Relaxed surfaces of Ge2H4Rb5 (P-1)

Miller indices refer to the conventional cell with roughly a = 4.8 Å, b = 5.6 Å, c = 16.9 Å, alpha = 94.5°, beta = 88.8°, gamma = 92.4°. A slab's termination, or an adsorbate's site, needn't be the most stable one. Unless it was free, the lattice is the bulk crystal's, which may come from another functional.

A (001) slab (2 Ge, 4 H and 5 Rb atoms), relaxed in r2SCAN with the first atom held:
11
Lattice="4.9118 0 0 -0.188 5.5728 0 0 0 29.4056" pbc="T T F"
Rb 0.207 3.535 14.647
Rb 2.501 2.311 8.012
Ge 0.131 4.703 8.485
H 1.668 5.143 8.683
H 4.717 0.573 8.917
H 0.493 2.252 10.458
H 3.365 3.282 10.713
Ge -0.003 3.706 10.874
Rb 2.727 0.537 11.419
Rb 2.756 0.754 18.093
Rb 0.211 3.543 21.602

A (001) slab (2 Ge, 4 H and 5 Rb atoms), relaxed in r2SCAN with the first 4 atoms held:
11
Lattice="4.9118 0 0 -0.188 5.5728 0 0 0 29.2591" pbc="T T F"
H 0.494 2.253 13.707
H 3.365 3.287 13.948
Ge -0.003 3.707 14.121
Rb 2.734 0.551 14.647
Rb -0.056 4.837 7.924
Rb 2.502 2.293 11.217
Ge 0.141 4.712 11.731
H 1.685 5.132 11.901
H 4.743 0.592 12.149
Rb 0.21 3.553 17.906
Rb 2.76 0.771 21.377

A (011) slab (6 Ge, 12 H and 15 Rb atoms), relaxed in r2SCAN:
33
Lattice="4.9118 0 0 -0.4478 18.1421 0 0 0 31.0518" pbc="T T F"
Rb 2.072 4.394 8.283
H 4.688 2.677 8.853
Rb 4.351 8.791 8.925
H 2.91 2.701 10.293
Rb 1.836 13.114 10.336
Ge 4.501 2.782 10.444
Ge 4.578 5.38 10.489
H 1.223 5.398 10.894
Rb 4.3 17.442 11.502
H 4.128 5.52 12.007
Rb 2.1 3.274 12.954
Rb 1.903 7.173 13.046
H 4.77 4.813 14.128
Rb 4.22 11.22 14.144
H 2.718 5.086 15.133
Ge 4.441 7.683 15.447
Rb 1.668 15.463 15.526
Ge 4.255 5.102 15.605
H 1.066 7.698 15.919
Rb 4.476 1.565 16.908
H 3.926 7.972 16.923
Rb 1.881 5.612 18.006
Rb 1.684 9.511 18.098
H 4.567 7.265 19.045
Rb 3.947 13.485 19.55
H 2.561 7.387 20.158
Ge 4.118 7.405 20.563
Ge 4.195 10.002 20.608
Rb 1.5 17.813 20.715
H 0.874 10.083 20.758
Rb 4.344 3.994 22.126
H 4.008 10.107 22.199
Rb 1.712 8.39 22.769

A (01-3) slab (6 Ge, 12 H and 15 Rb atoms), relaxed in r2SCAN:
33
Lattice="4.9118 0 0 0.304 22.7327 0 0 0 28.0573" pbc="T T F"
H 0.357 19.527 7.841
H 3.462 18.311 8.51
Ge 5.046 18.174 8.662
Rb 2.622 20.861 9.002
Rb 4.916 2.895 9.564
Rb 2.634 16.196 10.046
Rb 2.529 7.237 10.471
Rb 4.962 11.586 10.608
Ge 5.115 19.333 10.985
H 1.775 19.029 11.161
H 4.725 18.022 11.806
H 0.382 15.73 11.982
H 3.221 14.982 12.656
Ge 4.751 14.554 12.906
Rb 4.754 22.208 13.189
Rb 2.393 17.733 13.576
Rb 2.232 3.838 14.029
Rb 2.375 12.677 14.481
Rb 4.926 8.201 14.869
Ge 4.929 15.855 15.152
H 1.547 15.427 15.401
H 4.386 14.679 16.076
H 4.954 12.387 16.251
H 2.993 11.381 16.897
Ge 4.565 11.077 17.072
Rb 4.718 18.823 17.449
Rb 1.934 0.439 17.586
Rb 2.134 14.213 18.012
Rb 4.46 4.781 18.494
Rb 2.146 9.548 19.055
Ge 4.633 12.235 19.395
H 1.306 12.098 19.547
H 4.411 10.882 20.216

A (010) slab (8 Ge, 16 H and 20 Rb atoms), relaxed in r2SCAN:
44
Lattice="4.9118 0 0 -0.5198 33.6379 0 0 0 27.0089" pbc="T T F"
Rb 1.88 25.063 7.966
H 4.626 16.609 8.676
Rb 2.21 1.424 8.776
Rb 1.962 18.519 8.788
H 4.321 33.231 8.754
H 2.799 16.153 9.989
Rb 4.376 29.2 10.016
H 2.538 32.81 10.128
Ge 4.386 16.122 10.183
Ge 4.128 32.844 10.301
Rb 4.619 12.353 10.467
Rb 4.512 5.44 10.685
Ge 4.719 1.66 11.166
Ge 4.465 18.522 11.196
Rb 4.294 22.23 11.183
H 1.351 1.535 11.597
H 1.096 18.402 11.633
H 4.218 1.301 12.628
H 3.962 18.092 12.638
Rb 2.001 15.742 12.696
Rb 1.738 32.433 12.833
Rb 1.8 26.109 13.329
Rb 2.028 8.885 13.68
Rb 2.09 2.561 14.176
Rb 1.827 19.252 14.313
H 0.13 0.055 14.381
H -0.134 16.902 14.371
H 2.732 16.592 15.376
H 2.477 33.459 15.412
Rb 4.446 12.764 15.826
Ge 4.275 16.472 15.813
Ge 4.021 33.334 15.843
Rb 4.228 29.554 16.323
Rb 4.121 22.641 16.542
Ge 4.611 2.15 16.708
Ge 4.354 18.871 16.826
H 1.29 2.184 16.881
Rb 4.363 5.794 16.993
H 1.029 18.841 17.02
Rb 1.866 16.475 18.221
Rb 1.618 33.569 18.233
H 4.419 1.763 18.254
H 4.114 18.385 18.333
Rb 1.948 9.931 19.042
